Relaxed structures from a DFT study of these cases:
- bulk wurtzite AlN; stress-free
- bulk cubic perovskite LaNiO3; stress-free
- a shorted capacitor of wurtzite AlN (0001) between LaO-ended LaNiO3(001) electrodes; 8 cation planes thick, cubic perovskite LaNiO3 strained to fit the film, abrupt single-domain model

They can include metastable forms, forms that only their symmetry keeps from distorting, and reference structures, such as a clean host or a free molecule. Many lattices were held, and may come from another functional. Learned potentials proposed many of the starting structures, and made any amorphous part.

A periodic stack of film and electrode (40 Al, 12 La, 40 N, 9 Ni and 30 O atoms), relaxed in r2SCAN+rVV10 with its third lattice vector free:
131
Lattice="0 5.3705 0 -7.7517 2.6853 0 1.5719 -1.9376 34.7756" pbc="T T T"
Al -4.625 2.652 0.039
Al -1.596 2.654 0.046
Al -3.11 5.393 0.089
N -0.019 -0.067 1.918
N -6.204 5.303 1.916
N -4.658 2.636 1.967
N -1.565 2.637 1.972
N -3.111 5.34 1.999
Al -6.225 3.521 2.431
Al 0.004 3.521 2.433
Al -1.545 0.845 2.467
Al -3.112 3.539 2.472
Al -4.679 6.215 2.464
N -1.554 0.843 4.411
N -6.217 3.527 4.387
N -3.112 3.529 4.412
N -0.005 3.527 4.391
N -4.67 6.214 4.405
Al -0.005 -0.057 4.909
Al -4.668 2.635 4.904
Al -1.556 2.637 4.907
Al -6.215 5.313 4.909
Al -3.113 5.324 4.905
N -0.005 -0.053 6.854
N -4.665 2.634 6.851
N -1.558 2.637 6.855
N -6.211 5.315 6.853
N -3.114 5.322 6.851
Al -1.56 0.842 7.349
Al -6.209 3.529 7.365
Al -3.115 3.53 7.352
Al -0.005 3.528 7.36
Al -4.663 6.216 7.359
N -1.56 0.839 9.285
N -6.207 3.532 9.313
N -3.118 3.528 9.299
N -0.002 3.528 9.302
N -4.664 6.217 9.31
Al -0.012 -0.05 9.802
Al -4.661 2.634 9.82
Al -1.56 2.63 9.785
Al -6.209 5.32 9.821
Al -3.108 5.321 9.801
N -0.012 -0.047 11.738
N -1.559 2.629 11.7
N -3.105 5.323 11.738
N -4.661 2.631 11.792
N -6.207 5.317 11.792
Al -3.08 3.533 12.242
Al -0.037 3.533 12.242
Al -1.558 0.86 12.253
Al -6.227 3.517 12.27
Al -4.642 6.202 12.271
N -1.558 0.868 14.169
N -3.06 3.533 14.151
N -0.057 3.534 14.152
N -6.234 3.514 14.262
N -4.636 6.198 14.268
Al -4.599 2.67 14.621
Al -6.273 5.352 14.623
Al -0.083 -0.084 14.735
Al -3.032 5.285 14.732
Al -1.558 2.625 14.816
N -4.632 2.657 16.555
N -6.237 5.341 16.559
N -0.036 -0.062 16.661
N -1.56 2.639 16.716
Al -6.219 3.53 16.668
N -3.081 5.308 16.658
Al -4.649 6.216 16.653
Al -3.125 3.523 17.342
Al 0.006 3.522 17.344
Al -1.561 0.855 17.386
O -3.382 3.497 19.044
O 0.25 3.503 19.048
O -1.566 0.795 19.121
La 0.721 0.154 20.386
La -3.86 5.502 20.386
La -1.564 2.814 20.573
O -5.449 1.49 21.414
O -5.442 4.174 21.475
Ni -4.259 2.81 22.049
Ni -6.633 5.517 22.044
O -2.906 4.165 22.078
O -0.211 4.192 22.084
Ni -1.569 0.137 22.241
O -2.923 1.466 22.191
O -0.235 1.493 22.201
O -4.23 2.894 24.198
O -6.639 5.577 24.192
O -1.567 0.028 24.267
La -1.561 2.837 24.311
La 0.998 0.144 24.383
La -4.122 5.512 24.388
O -2.845 1.515 25.99
O -0.274 1.511 25.98
Ni -1.561 0.158 26.145
O -5.428 1.481 26.142
Ni -4.155 2.838 26.132
Ni 1.032 2.837 26.129
O -5.448 4.167 26.149
O -2.865 4.192 26.178
O -0.263 4.184 26.16
O -1.55 0.323 28.058
O -4.128 2.743 28.059
La -1.561 2.842 28.111
O 0.998 2.753 28.061
La -4.152 5.537 28.147
La 1.031 0.163 28.153
O -2.823 4.151 29.839
O -0.305 4.138 29.87
Ni -1.561 0.135 30.017
O -5.505 1.581 29.964
Ni 1.022 2.85 30.016
Ni -4.141 2.854 30.013
O -5.37 4.263 29.956
O -0.225 1.444 30.101
O -2.881 1.461 30.083
O -1.57 0.025 31.839
O -4.141 2.916 31.846
La -1.56 2.816 31.933
O 1.031 2.906 31.851
La 1.034 0.103 31.991
La -4.154 5.474 31.989
N 0 -1.063 34.235
N -4.644 1.504 34.208
N -6.187 4.192 34.21
N -3.079 4.302 34.232
N -1.538 1.679 34.297
Al -4.611 3.323 34.708
Al 1.53 3.324 34.712
